Relaxed structures from a DFT study of the reaction O-H* + Sn(NMe2)4 → O-Sn(NMe2)3* + HNMe2 (first ligand exchange) on hydroxylated monoclinic HfO2(001), with 7.6 bridging OH per nm²

They can include metastable forms and reference structures, such as a clean host or a free molecule. Learned potentials proposed many of the starting structures, and made any amorphous part.

A slab (C8H40Hf32N4O72Sn), relaxed in r2SCAN+rVV10 with the first 36 atoms held:
157
Lattice="10.179 0 0 0 10.3684 0 0 0 30" pbc="T T F"
H 3.292 1.962 6
H 8.381 1.962 6.001
H 3.289 7.146 6
H 8.379 7.145 6
O 3.831 1.323 6.473
O 8.92 1.323 6.473
O 3.829 6.508 6.472
O 8.919 6.507 6.472
H 0.565 0.193 6.641
H 5.654 0.192 6.641
H 0.564 5.377 6.64
H 5.653 5.374 6.643
O 4.339 3.886 6.775
O 9.429 3.885 6.775
O 4.34 9.069 6.774
O 9.429 9.069 6.774
O 1.188 0.791 7.1
O 6.277 0.791 7.099
O 1.187 5.975 7.099
O 6.276 5.973 7.1
Hf 2.993 4.966 7.691
Hf 8.083 4.966 7.691
Hf 2.994 10.15 7.691
Hf 8.083 10.15 7.691
Hf 5.069 2.405 7.925
Hf 10.159 2.406 7.925
Hf 5.069 7.59 7.924
Hf 10.158 7.59 7.924
O 1.733 3.438 8.218
O 6.823 3.437 8.218
O 1.733 8.621 8.218
O 6.823 8.621 8.218
O 3.591 1.225 9.029
O 8.681 1.225 9.029
O 3.591 6.409 9.028
O 8.681 6.409 9.028
O 4.028 3.889 9.327
O 9.132 3.889 9.304
O 4.032 9.072 9.312
O 9.126 9.068 9.304
O 0.814 1.649 9.832
O 5.9 1.654 9.841
O 0.818 6.829 9.836
O 5.892 6.84 9.848
Hf 2.455 2.779 10.211
Hf 7.556 2.775 10.195
Hf 2.465 7.956 10.205
Hf 7.555 7.952 10.195
Hf 9.794 0.211 10.644
Hf 4.695 0.222 10.653
Hf 4.693 5.405 10.667
Hf 9.804 5.394 10.655
O 6.396 4.284 10.914
O 1.305 9.441 10.937
O 6.392 9.457 10.923
O 1.319 4.274 10.961
O 3.126 1.339 11.6
O 8.223 1.324 11.588
O 3.118 6.52 11.634
O 8.233 6.508 11.585
O 8.721 3.832 11.847
O 3.621 3.855 11.926
O 3.627 9.023 11.88
O 8.711 9.021 11.859
O 0.372 0.891 12.505
O 5.426 0.878 12.543
O 0.371 6.077 12.551
O 5.435 6.066 12.553
Hf 7.143 4.939 12.795
Hf 2.069 10.138 12.819
Hf 7.13 10.121 12.796
Hf 2.075 4.962 12.871
Hf 9.388 2.38 13.234
Hf 4.272 2.395 13.29
Hf 4.281 7.586 13.289
Hf 9.372 7.581 13.251
O 5.984 3.439 13.538
O 0.9 3.476 13.582
O 5.968 8.649 13.585
O 0.864 8.698 13.622
O 7.802 1.262 14.141
O 7.804 6.454 14.133
O 2.712 1.257 14.179
O 2.707 6.477 14.271
O 8.275 3.917 14.381
O 3.177 9.134 14.45
O 8.259 9.117 14.415
O 3.191 3.963 14.58
O 10.109 1.696 15.195
O 10.08 6.972 15.246
O 5.005 1.769 15.261
O 4.99 6.985 15.283
Hf 6.786 2.736 15.465
Hf 6.786 7.93 15.519
Hf 1.66 7.967 15.512
Hf 1.589 2.864 15.559
Hf 8.826 0.208 15.749
Hf 8.897 5.348 15.719
Hf 3.722 0.265 15.796
Hf 3.805 5.469 15.931
O 5.628 4.404 16.092
O 0.377 4.29 16.219
O 5.593 9.636 16.235
O 0.452 9.595 16.316
H 6.224 5.015 16.571
O 7.508 1.294 16.7
O 7.545 6.452 16.669
H 1.083 10.208 16.737
H 6.207 10.262 16.672
O 2.462 1.453 16.763
O 2.249 6.487 16.85
O 2.881 9.062 16.94
O 7.972 3.835 16.97
O 8.006 9.022 16.989
H 8.542 3.123 17.278
O 2.867 4.02 17.303
H 8.595 8.343 17.331
H 3.327 3.21 17.563
H 0.436 4.681 17.764
H 4.618 8.078 17.915
H 2.798 8.737 17.865
N 4.571 5.972 18.192
H 6.191 7.309 18.18
H 0.43 8.14 18.367
H 6.484 5.158 18.528
C 5.138 7.305 18.47
H 5.181 3.983 18.632
H 9.343 6.46 18.698
N 0.514 4.836 18.804
C 5.457 5.009 18.868
Sn 2.538 5.84 18.861
H 1.384 2.921 18.986
H 9.794 2.965 19.156
H 8.632 4.947 19.247
H 1.035 9.552 19.214
C 9.524 5.575 19.305
C 0.901 8.464 19.296
C 0.549 3.487 19.393
H 5.11 7.544 19.539
N 2.183 7.812 19.481
H 3.853 3.187 20.022
H 5.426 5.144 19.955
H 0.196 8.287 20.125
H 9.687 5.881 20.339
H 0.644 3.55 20.475
H 3.247 9.322 20.499
N 2.904 4.945 20.702
C 2.831 8.321 20.682
C 3.44 3.624 20.931
H 3.642 7.668 21.003
H 2.672 2.926 21.303
H 2.131 8.41 21.527
H 1.58 6.307 21.603
H 4.246 3.638 21.682
C 2.108 5.379 21.826
H 1.353 4.63 22.128
H 2.731 5.564 22.715

A slab (C8H40Hf32N4O72Sn), relaxed in r2SCAN+rVV10 with the first 36 atoms held:
157
Lattice="10.179 0 0 0 10.3684 0 0 0 30" pbc="T T F"
H 3.292 1.962 6
H 8.381 1.962 6.001
H 3.289 7.146 6
H 8.379 7.145 6
O 3.831 1.323 6.473
O 8.92 1.323 6.473
O 3.829 6.508 6.472
O 8.919 6.507 6.472
H 0.565 0.193 6.641
H 5.654 0.192 6.641
H 0.564 5.377 6.64
H 5.653 5.374 6.643
O 4.339 3.886 6.775
O 9.429 3.885 6.775
O 4.34 9.069 6.774
O 9.429 9.069 6.774
O 1.188 0.791 7.1
O 6.277 0.791 7.099
O 1.187 5.975 7.099
O 6.276 5.973 7.1
Hf 2.993 4.966 7.691
Hf 8.083 4.966 7.691
Hf 2.994 10.15 7.691
Hf 8.083 10.15 7.691
Hf 5.069 2.405 7.925
Hf 10.159 2.406 7.925
Hf 5.069 7.59 7.924
Hf 10.158 7.59 7.924
O 1.733 3.438 8.218
O 6.823 3.437 8.218
O 1.733 8.621 8.218
O 6.823 8.621 8.218
O 3.591 1.225 9.029
O 8.681 1.225 9.029
O 3.591 6.409 9.028
O 8.681 6.409 9.028
O 4.035 3.889 9.317
O 9.129 3.891 9.309
O 4.036 9.071 9.304
O 9.124 9.071 9.304
O 0.805 1.661 9.846
O 5.901 1.651 9.838
O 0.808 6.843 9.849
O 5.897 6.835 9.844
Hf 2.458 2.782 10.207
Hf 7.553 2.777 10.198
Hf 2.47 7.953 10.201
Hf 7.555 7.952 10.195
Hf 4.697 0.216 10.647
Hf 9.785 0.213 10.647
Hf 4.702 5.399 10.665
Hf 9.804 5.395 10.659
O 1.33 4.298 10.932
O 6.401 4.278 10.93
O 6.389 9.448 10.927
O 1.312 9.459 10.914
O 3.125 1.33 11.594
O 8.216 1.328 11.59
O 3.122 6.508 11.627
O 8.224 6.508 11.602
O 3.631 3.845 11.894
O 8.723 3.836 11.86
O 3.625 9.008 11.858
O 8.704 9.014 11.856
O 0.339 0.858 12.533
O 5.433 0.881 12.532
O 0.349 6.048 12.573
O 5.444 6.066 12.555
Hf 7.16 4.947 12.82
Hf 2.063 10.137 12.786
Hf 7.134 10.124 12.798
Hf 2.073 4.95 12.855
Hf 9.388 2.401 13.245
Hf 4.294 2.403 13.27
Hf 4.274 7.567 13.282
Hf 9.349 7.569 13.26
O 0.957 3.389 13.503
O 5.999 3.447 13.554
O 0.864 8.669 13.57
O 5.94 8.67 13.604
O 7.803 1.275 14.145
O 2.719 1.264 14.164
O 2.691 6.47 14.249
O 7.782 6.461 14.183
O 8.297 3.96 14.425
O 3.171 9.14 14.397
O 8.244 9.131 14.406
O 3.225 3.962 14.51
O 5.003 1.754 15.247
O 10.089 1.762 15.241
O 4.957 6.971 15.296
O 10.021 7.022 15.267
Hf 1.698 2.731 15.474
Hf 6.783 2.743 15.474
Hf 6.751 7.947 15.528
Hf 1.633 7.985 15.456
Hf 8.822 0.218 15.746
Hf 3.762 0.193 15.768
Hf 8.846 5.42 15.842
Hf 3.767 5.437 15.943
O 0.516 4.402 15.974
O 5.586 4.384 16.163
O 0.484 9.645 16.244
O 5.604 9.629 16.302
H 1.043 5.074 16.456
H 6.183 4.996 16.644
H 1.123 10.291 16.619
O 2.436 1.293 16.723
O 7.481 1.279 16.699
O 2.115 6.435 16.747
O 7.426 6.473 16.711
H 6.229 10.274 16.703
O 2.915 8.964 16.866
O 7.964 3.819 16.955
O 8.037 9.02 16.969
O 2.741 3.853 17.084
H 8.597 8.324 17.324
H 8.477 3.132 17.387
H 3.238 3.133 17.489
H 2.761 8.75 17.829
H 4.531 7.963 17.983
N 4.223 5.868 18.24
H 6 6.996 18.167
H 0.41 8.844 18.423
H 0.406 3.493 18.453
N 10.131 5.568 18.491
C 4.97 7.12 18.505
H 6.021 4.859 18.71
H 4.595 3.831 18.761
Sn 2.085 6.12 18.833
C 10.011 4.21 19.047
C 4.961 4.831 18.982
H 9.223 7.434 18.96
H 8.959 3.912 19.065
H 8.214 6.021 19.219
H 1.349 10.075 19.248
C 9.236 6.404 19.306
C 0.998 9.035 19.318
N 2.144 8.137 19.397
H 5.015 7.337 19.576
H 2.897 3.288 19.894
H 0.188 4.154 20.081
H 4.882 4.995 20.062
H 0.339 8.965 20.196
H 9.5 6.411 20.374
H 3.59 9.341 20.368
C 2.937 8.483 20.576
N 2.345 5.173 20.666
C 2.607 3.761 20.832
H 3.557 7.65 20.904
H 1.723 3.216 21.204
H 2.293 8.759 21.422
H 3.418 3.59 21.557
H 1.35 6.745 21.653
C 1.634 5.703 21.809
H 0.714 5.138 22.041
H 2.266 5.667 22.71

A slab (C8H40Hf32N4O72Sn), relaxed in r2SCAN+rVV10 with the first 36 atoms held:
157
Lattice="10.179 0 0 0 10.3684 0 0 0 30" pbc="T T F"
H 3.292 1.962 6
H 8.381 1.962 6.001
H 3.289 7.146 6
H 8.379 7.145 6
O 3.831 1.323 6.473
O 8.92 1.323 6.473
O 3.829 6.508 6.472
O 8.919 6.507 6.472
H 0.565 0.193 6.641
H 5.654 0.192 6.641
H 0.564 5.377 6.64
H 5.653 5.374 6.643
O 4.339 3.886 6.775
O 9.429 3.885 6.775
O 4.34 9.069 6.774
O 9.429 9.069 6.774
O 1.188 0.791 7.1
O 6.277 0.791 7.099
O 1.187 5.975 7.099
O 6.276 5.973 7.1
Hf 2.993 4.966 7.691
Hf 8.083 4.966 7.691
Hf 2.994 10.15 7.691
Hf 8.083 10.15 7.691
Hf 5.069 2.405 7.925
Hf 10.159 2.406 7.925
Hf 5.069 7.59 7.924
Hf 10.158 7.59 7.924
O 1.733 3.438 8.218
O 6.823 3.437 8.218
O 1.733 8.621 8.218
O 6.823 8.621 8.218
O 3.591 1.225 9.029
O 8.681 1.225 9.029
O 3.591 6.409 9.028
O 8.681 6.409 9.028
O 4.032 3.889 9.317
O 9.13 3.89 9.306
O 4.035 9.072 9.306
O 9.125 9.071 9.305
O 0.808 1.655 9.842
O 5.899 1.652 9.841
O 0.813 6.835 9.844
O 5.894 6.838 9.846
Hf 2.459 2.779 10.208
Hf 7.554 2.774 10.195
Hf 2.469 7.955 10.203
Hf 7.554 7.952 10.195
Hf 9.787 0.213 10.648
Hf 4.696 0.216 10.651
Hf 4.695 5.401 10.662
Hf 9.804 5.395 10.658
O 1.32 4.279 10.95
O 6.397 4.281 10.918
O 1.306 9.452 10.926
O 6.392 9.452 10.927
O 3.124 1.33 11.598
O 8.216 1.325 11.59
O 3.118 6.511 11.631
O 8.226 6.508 11.594
O 3.626 3.843 11.894
O 8.72 3.832 11.852
O 3.626 9.009 11.86
O 8.708 9.017 11.858
O 0.35 0.875 12.533
O 5.427 0.875 12.542
O 0.356 6.06 12.563
O 5.436 6.063 12.551
Hf 7.145 4.941 12.8
Hf 2.064 10.134 12.798
Hf 7.134 10.126 12.799
Hf 2.079 4.956 12.859
Hf 9.386 2.399 13.246
Hf 4.283 2.403 13.28
Hf 4.277 7.573 13.289
Hf 9.363 7.578 13.256
O 5.993 3.439 13.545
O 0.917 3.449 13.564
O 0.87 8.669 13.588
O 5.954 8.661 13.597
O 7.805 1.274 14.147
O 2.701 1.275 14.173
O 7.78 6.46 14.155
O 2.696 6.476 14.268
O 8.279 3.945 14.396
O 3.179 9.139 14.396
O 8.252 9.131 14.412
O 3.211 3.978 14.5
O 4.988 1.768 15.264
O 10.08 1.782 15.255
O 4.972 6.98 15.3
O 10.039 6.99 15.261
Hf 6.775 2.738 15.481
Hf 1.687 2.765 15.504
Hf 1.652 7.959 15.49
Hf 6.761 7.953 15.526
Hf 3.736 0.191 15.777
Hf 8.826 0.223 15.753
Hf 8.829 5.4 15.753
Hf 3.767 5.451 15.961
O 5.618 4.403 16.136
O 0.493 4.426 16.161
O 0.482 9.641 16.239
O 5.602 9.636 16.275
H 6.207 5.017 16.619
H 1.067 5.114 16.587
H 1.121 10.299 16.595
O 2.397 1.295 16.722
O 7.478 1.286 16.701
O 7.489 6.476 16.696
H 6.22 10.282 16.683
O 2.145 6.415 16.833
O 2.911 8.972 16.864
O 8 3.84 16.952
O 8.02 9.033 16.975
O 2.878 3.826 17.058
H 3.397 3.094 17.406
H 8.557 3.175 17.367
H 8.589 8.365 17.366
H 2.551 8.745 17.813
H 4.605 8.001 17.949
N 4.392 5.905 18.23
H 6.124 7.117 18.233
H 1.1 3.298 18.33
H 10.171 7.692 18.449
C 5.071 7.194 18.511
H 6.173 4.825 18.623
H 0.261 9.436 18.67
H 4.685 3.888 18.841
H 9.624 3.451 18.967
C 5.138 4.871 18.972
C 0.503 3.685 19.147
Sn 2.429 6.168 19.107
N 1.912 8.219 19.147
C 0.467 8.446 19.085
N 0.647 5.125 19.294
H 5.045 7.426 19.582
H 2.168 10.147 19.91
H 5.153 5.098 20.041
H 0.778 3.133 20.061
H 10.17 8.397 20.073
C 2.486 9.122 20.141
H 3.575 9.101 20.096
H 9.01 5.436 20.301
C 10.089 5.524 20.492
H 0.122 6.55 20.781
H 2.277 3.936 21.016
N 3.019 5.904 21.108
H 2.167 8.892 21.165
H 0.149 4.892 21.36
C 2.939 4.553 21.621
H 4.073 7.68 21.553
H 3.922 4.049 21.654
H 4.992 6.203 21.876
C 3.98 6.65 21.887
H 2.55 4.548 22.651
H 3.668 6.677 22.943

A slab (C8H40Hf32N4O72Sn), relaxed in r2SCAN+rVV10 with the first 36 atoms held:
157
Lattice="10.179 0 0 0 10.3684 0 0 0 30" pbc="T T F"
H 3.292 1.962 6
H 8.381 1.962 6.001
H 3.289 7.146 6
H 8.379 7.145 6
O 3.831 1.323 6.473
O 8.92 1.324 6.473
O 3.829 6.508 6.472
O 8.919 6.507 6.472
H 0.565 0.193 6.641
H 5.654 0.192 6.641
H 0.564 5.377 6.64
H 5.653 5.374 6.643
O 4.339 3.886 6.775
O 9.429 3.885 6.775
O 4.34 9.07 6.774
O 9.429 9.07 6.774
O 1.188 0.791 7.1
O 6.277 0.791 7.099
O 1.187 5.975 7.099
O 6.276 5.973 7.1
Hf 2.993 4.966 7.691
Hf 8.083 4.966 7.691
Hf 2.994 10.15 7.691
Hf 8.083 10.15 7.691
Hf 5.069 2.406 7.925
Hf 10.158 2.406 7.924
Hf 5.069 7.59 7.924
Hf 10.158 7.59 7.924
O 1.733 3.438 8.218
O 6.823 3.437 8.218
O 1.733 8.621 8.218
O 6.823 8.621 8.218
O 3.591 1.225 9.029
O 8.681 1.225 9.029
O 3.592 6.409 9.028
O 8.681 6.409 9.028
O 4.029 3.889 9.321
O 9.13 3.888 9.307
O 4.033 9.072 9.308
O 9.126 9.07 9.305
O 0.816 1.643 9.827
O 5.898 1.655 9.844
O 0.822 6.82 9.833
O 5.893 6.84 9.848
Hf 2.456 2.776 10.207
Hf 7.555 2.775 10.198
Hf 2.467 7.954 10.203
Hf 7.555 7.952 10.196
Hf 9.788 0.217 10.646
Hf 4.697 0.217 10.652
Hf 4.696 5.402 10.663
Hf 9.802 5.396 10.658
O 6.399 4.284 10.916
O 1.298 9.44 10.937
O 6.395 9.457 10.924
O 1.302 4.253 10.976
O 3.127 1.333 11.594
O 8.216 1.322 11.591
O 3.119 6.512 11.632
O 8.229 6.507 11.588
O 3.619 3.848 11.901
O 8.719 3.832 11.86
O 3.623 9.011 11.864
O 8.712 9.02 11.861
O 0.375 0.916 12.506
O 0.373 6.091 12.542
O 5.42 0.868 12.551
O 5.435 6.058 12.553
Hf 7.147 4.941 12.801
Hf 2.065 10.139 12.801
Hf 7.132 10.124 12.799
Hf 2.073 4.959 12.866
Hf 4.277 2.406 13.28
Hf 9.385 2.39 13.256
Hf 4.275 7.57 13.288
Hf 9.373 7.582 13.257
O 5.995 3.433 13.537
O 0.857 3.529 13.648
O 5.964 8.641 13.581
O 0.851 8.713 13.623
O 7.801 1.27 14.147
O 7.805 6.456 14.143
O 2.698 1.278 14.168
O 2.69 6.478 14.272
O 8.275 3.935 14.408
O 3.182 9.136 14.402
O 8.252 9.124 14.414
O 3.193 3.975 14.506
O 10.096 1.72 15.227
O 4.98 1.789 15.27
O 4.976 6.973 15.294
O 10.078 6.955 15.258
Hf 6.766 2.74 15.477
Hf 1.66 2.794 15.545
Hf 6.764 7.934 15.504
Hf 1.669 7.981 15.512
Hf 3.733 0.216 15.768
Hf 8.823 0.207 15.759
Hf 8.873 5.367 15.75
Hf 3.748 5.451 15.956
O 5.605 4.417 16.112
O 5.609 9.637 16.229
O 0.458 9.607 16.32
O 0.42 4.294 16.361
H 6.212 5.048 16.553
O 2.401 1.323 16.726
O 7.482 1.278 16.699
O 7.509 6.437 16.661
H 1.1 10.266 16.665
H 6.222 10.277 16.652
O 2.238 6.519 16.86
O 2.926 9.038 16.88
O 7.952 3.819 16.968
O 7.998 9.002 16.979
O 2.891 3.843 17.074
H 8.514 3.121 17.318
H 0.724 4.585 17.32
H 8.576 8.325 17.338
H 3.434 3.104 17.366
H 2.631 8.857 17.857
H 4.694 7.966 17.951
H 6.195 7.028 18.146
N 4.425 5.887 18.286
H 9.499 6.358 18.375
H 0.122 8.268 18.433
C 5.171 7.152 18.498
H 6.172 4.729 18.563
H 4.661 3.841 18.792
H 8.901 4.777 18.861
N 0.814 4.953 18.859
H 0.226 2.95 19.022
C 5.156 4.796 18.96
Sn 2.464 6.242 19.026
C 9.668 5.528 19.068
N 2.067 8.327 19.227
H 0.535 9.768 19.244
C 0.651 8.678 19.291
H 1.931 3.244 19.373
C 0.928 3.646 19.504
H 5.233 7.424 19.557
H 5.222 4.944 20.039
H 9.484 5.916 20.078
H 0.162 8.329 20.212
H 3.822 8.752 20.325
C 2.754 8.961 20.349
H 2.622 10.048 20.279
H 0.696 3.661 20.574
N 2.825 5.836 21.053
H 4.858 6.407 21.22
H 2.365 8.639 21.324
H 0.758 5.58 21.38
C 3.981 6.219 21.834
C 1.672 5.802 21.926
H 3.801 7.133 22.427
H 1.514 6.758 22.459
H 4.249 5.426 22.551
H 1.784 5.028 22.702

A slab (C6H33Hf32N3O72Sn), relaxed in r2SCAN+rVV10 with the first 36 atoms held:
147
Lattice="10.179 0 0 0 10.3684 0 0 0 30" pbc="T T F"
H 3.292 1.962 6
H 8.381 1.962 6.001
H 3.289 7.146 6
H 8.379 7.145 6
O 3.831 1.323 6.473
O 8.92 1.323 6.473
O 3.829 6.508 6.472
O 8.919 6.507 6.472
H 0.565 0.193 6.641
H 5.654 0.192 6.641
H 0.564 5.377 6.64
H 5.653 5.374 6.643
O 4.339 3.886 6.775
O 9.429 3.885 6.775
O 4.34 9.069 6.774
O 9.429 9.069 6.774
O 1.188 0.791 7.1
O 6.277 0.791 7.099
O 1.187 5.975 7.099
O 6.276 5.973 7.1
Hf 2.993 4.966 7.691
Hf 8.083 4.966 7.691
Hf 2.994 10.15 7.691
Hf 8.083 10.15 7.691
Hf 5.069 2.405 7.925
Hf 10.159 2.406 7.925
Hf 5.069 7.59 7.924
Hf 10.158 7.59 7.924
O 1.733 3.438 8.218
O 6.823 3.437 8.218
O 1.733 8.621 8.218
O 6.823 8.621 8.218
O 3.591 1.225 9.029
O 8.681 1.225 9.029
O 3.591 6.409 9.028
O 8.681 6.409 9.028
O 4.034 3.885 9.308
O 9.123 3.887 9.307
O 4.031 9.072 9.319
O 9.125 9.072 9.317
O 0.815 1.644 9.842
O 5.905 1.638 9.832
O 0.814 6.832 9.832
O 5.907 6.825 9.827
Hf 2.466 2.771 10.203
Hf 7.552 2.767 10.196
Hf 2.455 7.965 10.209
Hf 7.552 7.955 10.201
Hf 4.697 5.404 10.649
Hf 9.787 5.403 10.647
Hf 4.697 0.219 10.658
Hf 9.803 0.212 10.668
O 6.379 4.25 10.942
O 1.299 4.261 10.936
O 6.387 9.443 10.948
O 1.307 9.448 10.965
O 3.131 1.325 11.608
O 8.223 1.328 11.603
O 3.127 6.517 11.594
O 8.221 6.51 11.585
O 3.622 3.831 11.87
O 8.706 3.842 11.862
O 3.624 9.036 11.898
O 8.712 9.023 11.888
O 5.46 0.908 12.531
O 0.365 6.087 12.521
O 5.45 6.095 12.513
O 0.36 0.892 12.56
Hf 2.055 4.945 12.807
Hf 7.133 4.946 12.807
Hf 7.14 10.128 12.814
Hf 2.083 10.147 12.873
Hf 4.268 2.381 13.282
Hf 9.367 2.408 13.252
Hf 4.273 7.586 13.27
Hf 9.393 7.577 13.268
O 0.847 3.506 13.606
O 5.937 3.502 13.641
O 0.885 8.686 13.625
O 5.96 8.681 13.611
O 7.821 6.447 14.139
O 2.712 1.303 14.197
O 7.785 1.28 14.182
O 2.701 6.468 14.159
O 3.162 3.947 14.413
O 8.249 3.938 14.417
O 8.27 9.12 14.463
O 3.213 9.154 14.514
O 5.023 6.867 15.193
O 5 1.747 15.295
O 10.035 1.787 15.266
O 10.095 6.942 15.259
Hf 1.668 2.735 15.522
Hf 6.756 2.75 15.512
Hf 6.721 7.936 15.506
Hf 1.695 7.957 15.537
Hf 8.859 0.216 15.747
Hf 3.736 5.383 15.763
Hf 8.839 5.4 15.76
Hf 3.822 0.217 16.027
O 0.465 4.393 16.327
O 5.58 4.403 16.312
O 0.465 9.604 16.287
O 5.596 9.4 16.397
O 2.245 1.236 16.708
H 6.199 5.026 16.747
O 2.397 6.454 16.7
O 7.517 6.495 16.696
H 1.099 10.271 16.661
O 7.417 1.187 16.751
H 1.094 5.008 16.756
O 2.908 3.815 16.94
O 7.998 3.802 16.954
O 2.848 8.976 17.056
O 8.054 9.046 17.076
H 3.454 3.189 17.42
H 8.589 3.21 17.429
H 3.32 8.278 17.521
H 8.562 8.356 17.518
H 5.145 7.287 17.714
H 5.41 2.779 18
Sn 6.472 10.07 18.21
N 4.641 0.803 18.297
C 4.87 2.186 18.737
H 9.198 1.798 18.785
C 5.209 7.277 18.805
H 3.913 2.674 18.964
H 5.644 6.306 19.091
H 2.755 0.647 19.22
H 7.618 2.482 19.238
H 4.174 7.286 19.201
H 3.681 9.51 19.235
C 3.756 0.219 19.331
N 5.998 8.376 19.293
H 9.69 9.852 19.267
C 8.365 1.742 19.521
N 7.799 0.419 19.631
H 5.435 2.216 19.678
H 8.451 8.822 20.023
C 8.844 9.839 19.98
H 4.134 0.446 20.335
H 8.794 2.045 20.485
C 5.943 8.429 20.739
H 9.259 10.082 20.967
H 4.904 8.452 21.111
H 6.453 9.314 21.118
H 6.419 7.542 21.185

A slab (C6H33Hf32N3O72Sn), relaxed in r2SCAN+rVV10 with the first 36 atoms held:
147
Lattice="10.179 0 0 0 10.3684 0 0 0 30" pbc="T T F"
H 3.292 1.962 6
H 8.381 1.962 6.001
H 3.289 7.146 6
H 8.379 7.145 6
O 3.831 1.323 6.473
O 8.92 1.323 6.473
O 3.829 6.508 6.472
O 8.919 6.507 6.472
H 0.565 0.193 6.641
H 5.654 0.192 6.641
H 0.564 5.377 6.64
H 5.653 5.374 6.643
O 4.339 3.886 6.775
O 9.429 3.885 6.775
O 4.34 9.069 6.774
O 9.429 9.069 6.774
O 1.188 0.791 7.1
O 6.277 0.791 7.099
O 1.187 5.975 7.099
O 6.276 5.973 7.1
Hf 2.993 4.966 7.691
Hf 8.083 4.966 7.691
Hf 2.994 10.15 7.691
Hf 8.083 10.15 7.691
Hf 5.069 2.405 7.925
Hf 10.159 2.406 7.925
Hf 5.069 7.59 7.924
Hf 10.158 7.59 7.924
O 1.733 3.438 8.218
O 6.823 3.437 8.218
O 1.733 8.621 8.218
O 6.823 8.621 8.218
O 3.591 1.225 9.029
O 8.681 1.225 9.029
O 3.591 6.409 9.028
O 8.681 6.409 9.028
O 4.034 3.885 9.308
O 9.123 3.887 9.307
O 4.032 9.072 9.318
O 9.125 9.072 9.318
O 0.814 1.645 9.842
O 5.905 1.638 9.832
O 0.814 6.832 9.832
O 5.907 6.826 9.828
Hf 2.466 2.772 10.203
Hf 7.552 2.767 10.196
Hf 2.455 7.965 10.208
Hf 7.552 7.955 10.201
Hf 4.698 5.404 10.649
Hf 9.787 5.403 10.647
Hf 4.697 0.218 10.658
Hf 9.803 0.212 10.668
O 1.299 4.262 10.936
O 6.381 4.252 10.941
O 6.388 9.443 10.947
O 1.307 9.449 10.964
O 3.13 1.325 11.608
O 8.223 1.328 11.602
O 3.127 6.517 11.594
O 8.22 6.511 11.587
O 3.622 3.831 11.87
O 8.707 3.843 11.863
O 3.624 9.035 11.895
O 8.711 9.023 11.889
O 5.458 0.905 12.531
O 0.364 6.087 12.522
O 5.448 6.091 12.516
O 0.359 0.892 12.561
Hf 2.057 4.946 12.807
Hf 7.133 4.946 12.809
Hf 7.139 10.127 12.814
Hf 2.083 10.146 12.872
Hf 4.267 2.38 13.28
Hf 9.37 2.411 13.251
Hf 4.274 7.587 13.27
Hf 9.389 7.574 13.269
O 0.849 3.508 13.606
O 5.942 3.496 13.635
O 0.883 8.684 13.622
O 5.962 8.679 13.611
O 7.82 6.443 14.144
O 2.711 1.303 14.196
O 7.79 1.28 14.178
O 2.701 6.468 14.16
O 3.164 3.949 14.415
O 8.25 3.938 14.42
O 8.269 9.117 14.466
O 3.213 9.153 14.507
O 5.02 6.872 15.197
O 5.001 1.746 15.287
O 10.036 1.792 15.265
O 10.094 6.94 15.26
Hf 1.669 2.739 15.521
Hf 6.759 2.743 15.506
Hf 6.713 7.939 15.516
Hf 1.691 7.959 15.532
Hf 8.868 0.215 15.738
Hf 3.738 5.386 15.765
Hf 8.836 5.401 15.765
Hf 3.821 0.22 16.023
O 0.464 4.397 16.328
O 5.584 4.401 16.288
O 0.478 9.611 16.276
O 5.588 9.393 16.397
H 1.11 10.285 16.644
O 2.241 1.235 16.706
O 7.406 1.169 16.743
H 6.196 5.008 16.749
O 2.401 6.461 16.701
O 7.519 6.508 16.703
H 1.094 5.014 16.756
O 2.908 3.815 16.943
O 7.989 3.799 16.952
O 2.852 8.978 17.051
O 8.089 9.078 17.092
H 3.445 3.192 17.438
H 3.394 8.263 17.399
H 8.53 3.227 17.503
H 8.614 8.399 17.531
H 5.43 2.747 17.886
H 5.366 6.744 18.16
Sn 6.491 10.081 18.206
N 4.642 0.794 18.282
H 9.277 1.32 18.438
C 4.943 2.179 18.677
H 4.163 7.814 18.927
H 4.02 2.696 18.97
C 5.153 7.374 19.048
H 7.753 6.948 19.209
H 3.555 9.592 19.236
C 3.741 0.285 19.342
H 2.78 0.801 19.261
N 6.159 8.367 19.328
C 8.792 1.47 19.408
H 8.468 2.528 19.467
N 7.732 0.526 19.629
H 5.597 2.219 19.557
H 5.067 6.682 19.896
C 7.354 7.737 19.868
H 8.134 8.483 20.036
H 9.576 1.341 20.167
H 4.162 0.469 20.337
H 7.132 7.267 20.837
C 7.262 0.556 20.998
H 6.469 10.189 21.144
H 6.877 1.546 21.303
H 8.077 0.308 21.695
